Relaxed structures: P-6m2 TaN(11-20) on I-42d CuGaSe2(103)

4 cells of TaN(11-20) on 1 of CuGaSe2(103), with [0001] along [010]; the film is strained by −1.1% and −2.9% in the plane and +1.0% along its normal. The learned potential PET-MAD placed the film on the substrate, for up to three pairs of terminations. DFT then relaxed up to 6 Å on each side of the interface, with the rest of the substrate held and the rest of the film rigid, and the same atoms of each slab alone.

The interface (16 Cu, 16 Ga, 32 N, 32 Se and 32 Ta atoms), relaxed in r2SCAN+rVV10:
128
Lattice="5.5943 0 0 -2.7971 10.0444 0 0 0 50.4" pbc="T T F"
Se 4.053 0.865 7.314
Se 1.378 7.05 8.158
Ga 2.309 9.265 8.405
Se 1.384 3.21 9.067
Ga 2.435 5.297 9.322
Cu 2.961 1.285 9.369
Se -1.388 9.44 9.882
Cu 0.094 7.519 10.153
Se -1.287 5.599 10.728
Ga 0.019 3.526 11.023
Se 4.153 1.66 11.437
Ga 2.824 9.808 11.827
Se 1.391 7.875 12.174
Cu 2.785 5.951 12.562
Se 1.42 4.018 12.974
Cu 2.797 2.091 13.359
Se 1.399 0.182 13.755
Ga 0 8.282 14.127
Se -1.42 6.355 14.512
Ga 0 4.428 14.896
Se 4.196 2.483 15.268
Cu 0 0.574 15.665
Se 1.42 8.691 16.049
Cu 2.797 6.765 16.433
Se 1.399 4.856 16.829
Ga 2.797 2.911 17.202
Se 1.377 0.984 17.586
Ga 0 9.101 17.97
Se -1.399 7.157 18.343
Cu 0 5.248 18.739
Se 4.217 3.321 19.123
Cu 0 1.394 19.508
Se 1.399 9.53 19.904
Ga 2.797 7.585 20.276
Se 1.377 5.658 20.661
Ga 2.797 3.731 21.045
Se 1.399 1.786 21.418
Cu 0 9.921 21.814
Se -1.377 7.995 22.198
Cu 0 6.068 22.582
Se 4.196 4.159 22.979
Ga 0 2.214 23.351
Se 4.174 0.287 23.735
Ga 2.797 8.405 24.12
Se 1.399 6.46 24.492
Cu 2.797 4.551 24.888
Se 1.42 2.624 25.273
Cu 2.797 0.697 25.657
Se -1.399 8.832 26.053
Ga 0.078 6.944 26.482
Se 4.171 5.009 26.789
Ga -0.061 3.07 27.149
Se 4.302 1.018 27.493
Cu 2.846 9.081 28.02
Se 1.308 7.329 28.447
Cu 2.594 5.376 28.503
Se 1.291 3.467 29.119
Ga 2.738 1.533 29.219
Se -1.004 9.478 29.82
Se 3.601 6.246 30.643
Se 3.783 2.505 31.142
Ga 0.649 8.149 31.426
Cu 0.682 3.09 31.565
Cu -2.27 8.38 31.579
Ta 2.169 1.148 32.839
Ta -0.613 6.11 32.847
Ta 2.188 6.122 32.814
Ta 5.029 1.122 32.891
N 0.786 4.588 32.935
N 0.779 9.604 32.888
N -2.011 9.634 33.007
N 3.578 4.602 33.11
N 0.798 1.988 34.344
N 3.584 1.999 34.318
Ta -0.616 3.692 34.307
Ta 2.188 3.69 34.303
N 0.796 7.021 34.297
N 3.587 7.019 34.306
Ta -0.602 8.702 34.268
Ta 2.192 8.694 34.289
Ta 2.191 1.158 35.798
Ta 4.987 1.154 35.806
N 0.79 4.5 35.804
N 3.586 4.493 35.821
Ta -0.607 6.183 35.797
Ta 2.19 6.183 35.796
N -2.004 9.51 35.797
N 0.79 9.511 35.785
N 0.792 1.988 37.285
N 3.588 1.99 37.284
Ta -0.608 3.666 37.278
Ta 2.188 3.665 37.277
N 0.792 7.013 37.279
N 3.589 7.012 37.28
Ta -0.607 8.687 37.269
Ta 2.19 8.687 37.27
Ta 2.19 1.15 38.765
Ta 4.988 1.15 38.765
N 0.79 4.503 38.759
N 3.587 4.503 38.759
Ta -0.607 6.173 38.765
Ta 2.19 6.173 38.765
N -2.007 9.525 38.759
N 0.79 9.525 38.759
N 0.791 1.98 40.218
N 3.588 1.98 40.218
Ta -0.606 3.659 40.234
Ta 2.191 3.659 40.234
N 0.791 7.003 40.218
N 3.588 7.003 40.218
Ta -0.606 8.681 40.234
Ta 2.192 8.681 40.234
Ta 2.192 1.162 41.743
Ta 4.989 1.162 41.743
N 0.791 4.493 41.736
N 3.588 4.493 41.736
Ta -0.605 6.184 41.743
Ta 2.192 6.184 41.743
N -2.006 9.515 41.736
N 0.791 9.515 41.736
N 0.794 2.053 43.055
N 3.591 2.053 43.055
Ta -0.605 3.549 43.121
Ta 2.192 3.549 43.121
N 0.794 7.075 43.055
N 3.591 7.075 43.055
Ta -0.605 8.571 43.121
Ta 2.192 8.571 43.121

The strained slab of P-6m2 TaN(11-20) alone (32 N and 32 Ta atoms), relaxed in r2SCAN+rVV10:
64
Lattice="5.5943 0 0 -2.7971 10.0444 0 0 0 24" pbc="T T F"
Ta 2.218 1.113 6.878
Ta 5.016 1.113 6.878
N 0.822 4.649 6.949
N 3.619 4.649 6.949
Ta -0.579 6.135 6.878
Ta 2.218 6.135 6.878
N -1.975 9.671 6.949
N 0.822 9.671 6.949
N 0.822 2.056 8.277
N 3.619 2.056 8.277
Ta -0.576 3.728 8.267
Ta 2.221 3.728 8.267
N 0.822 7.078 8.277
N 3.619 7.078 8.277
Ta -0.576 8.75 8.267
Ta 2.221 8.75 8.267
Ta 2.22 1.205 9.771
Ta 5.017 1.205 9.771
N 0.821 4.538 9.775
N 3.619 4.538 9.775
Ta -0.577 6.227 9.771
Ta 2.22 6.227 9.771
N -1.976 9.56 9.775
N 0.821 9.56 9.775
Ta -0.577 3.71 11.248
Ta 2.22 3.71 11.248
Ta -0.577 8.733 11.248
Ta 2.22 8.733 11.248
N 0.822 2.035 11.256
N 3.619 2.035 11.256
N 0.821 7.058 11.256
N 3.619 7.058 11.256
Ta 2.221 1.197 12.738
Ta 5.018 1.197 12.738
N 0.82 4.55 12.733
N 3.617 4.55 12.733
Ta -0.577 6.22 12.738
Ta 2.221 6.22 12.738
N -1.977 9.572 12.733
N 0.82 9.572 12.733
N 0.821 2.027 14.192
N 3.618 2.027 14.192
Ta -0.576 3.706 14.208
Ta 2.222 3.706 14.208
N 0.821 7.05 14.192
N 3.618 7.05 14.192
Ta -0.576 8.728 14.208
Ta 2.222 8.728 14.208
Ta 2.222 1.209 15.717
Ta 5.019 1.209 15.717
N 0.821 4.54 15.71
N 3.618 4.54 15.71
Ta -0.575 6.231 15.717
Ta 2.222 6.231 15.717
N -1.976 9.562 15.71
N 0.821 9.562 15.71
N 0.824 2.1 17.029
N 3.621 2.1 17.029
N -1.973 7.122 17.029
N 0.824 7.122 17.029
Ta -0.575 3.596 17.095
Ta 2.222 3.596 17.095
Ta -0.575 8.618 17.095
Ta 2.222 8.618 17.095

The interface (16 Cu, 16 Ga, 32 N, 32 Se and 32 Ta atoms), relaxed in r2SCAN+rVV10:
128
Lattice="5.5943 0 0 -2.7971 10.0444 0 0 0 50.4" pbc="T T F"
Se -1.743 9.321 7.404
Se -1.509 5.571 8.043
Cu 2.649 0.664 8.114
Cu -0.469 7.651 8.511
Ga -0.432 3.937 9.213
Se 4.246 1.71 9.311
Ga 2.873 9.735 9.515
Se 1.408 7.808 9.944
Cu 3.032 5.923 10.158
Se 1.428 4.074 10.716
Cu 2.714 2.082 11.149
Se 1.384 0.133 11.528
Ga 0.028 8.256 11.874
Se -1.431 6.341 12.255
Ga 0 4.428 12.659
Se 4.196 2.483 13.031
Cu 0 0.574 13.428
Se 1.42 8.691 13.812
Cu 2.797 6.765 14.196
Se 1.399 4.856 14.592
Ga 2.797 2.911 14.965
Se 1.377 0.984 15.349
Ga 0 9.101 15.733
Se -1.399 7.157 16.106
Cu 0 5.248 16.502
Se 4.217 3.321 16.886
Cu 0 1.394 17.271
Se 1.399 9.53 17.667
Ga 2.797 7.585 18.039
Se 1.377 5.658 18.424
Ga 2.797 3.731 18.808
Se 1.399 1.786 19.18
Cu 0 9.921 19.576
Se -1.377 7.995 19.961
Cu 0 6.068 20.345
Se 4.196 4.159 20.741
Ga 0 2.214 21.114
Se 4.174 0.287 21.498
Ga 2.797 8.405 21.882
Se 1.399 6.46 22.255
Cu 2.797 4.551 22.651
Se 1.42 2.624 23.035
Cu 2.797 0.697 23.42
Se -1.399 8.832 23.816
Ga 0 6.888 24.188
Se 4.174 4.961 24.573
Ga 0 3.034 24.957
Se 4.196 1.089 25.329
Cu 2.797 9.225 25.726
Se 1.453 7.281 26.094
Cu 2.826 5.383 26.492
Se 1.424 3.478 26.891
Ga 2.797 1.521 27.265
Se -1.232 9.542 27.479
Ga 0.164 7.638 28.129
Se -1.456 5.863 28.437
Cu -0.087 3.951 28.643
Cu 2.706 9.968 29.047
Se 4.26 1.981 29.125
Se 1.671 8.101 29.985
Se 0.892 4.887 30.683
Ga 3.253 6.11 30.798
Se 1.216 0.609 30.992
Ga 3.774 1.279 31.41
N 3.734 2.802 32.819
Ta -0.454 4.346 32.771
Ta 2.34 4.354 32.78
Ta -0.401 9.36 32.806
Ta 2.368 9.402 32.771
N -1.807 7.838 32.881
N 0.934 2.84 33.005
N 0.975 7.853 32.971
N 0.962 0.231 34.246
Ta -0.436 1.912 34.241
Ta 2.336 1.926 34.246
N 0.956 5.265 34.222
N 3.759 5.254 34.217
Ta 2.368 6.948 34.203
Ta -0.427 6.953 34.228
N 3.76 0.233 34.256
N 0.96 2.731 35.747
N 3.754 2.737 35.728
Ta -0.439 4.423 35.726
Ta 2.359 4.424 35.726
N -1.83 7.749 35.728
N 0.969 7.75 35.739
Ta -0.434 9.438 35.74
Ta 2.364 9.44 35.729
N 0.963 0.229 37.218
N 3.762 0.228 37.217
Ta -0.438 1.904 37.208
Ta 2.361 1.905 37.209
N 0.964 5.25 37.212
N 3.761 5.25 37.211
Ta -0.433 6.924 37.206
Ta 2.363 6.925 37.204
N 0.962 2.742 38.691
N 3.759 2.742 38.691
Ta -0.434 4.411 38.697
Ta 2.363 4.411 38.697
N -1.835 7.764 38.691
N 0.962 7.764 38.691
Ta -0.434 9.433 38.697
Ta 2.363 9.433 38.697
N 0.963 0.219 40.15
N 3.76 0.219 40.15
Ta -0.433 1.897 40.166
Ta 2.364 1.897 40.166
N 0.963 5.241 40.15
N 3.76 5.241 40.15
Ta -0.433 6.92 40.166
Ta 2.364 6.92 40.166
N 0.963 2.731 41.668
N 3.761 2.731 41.668
Ta -0.433 4.423 41.675
Ta 2.364 4.423 41.675
N -1.834 7.754 41.668
N 0.963 7.754 41.668
Ta -0.433 9.445 41.675
Ta 2.364 9.445 41.675
N 0.966 0.292 42.987
N 3.764 0.292 42.987
N 0.966 5.314 42.987
N 3.764 5.314 42.987
Ta -0.433 1.788 43.053
Ta 2.365 1.788 43.053
Ta -0.433 6.81 43.053
Ta 2.365 6.81 43.053
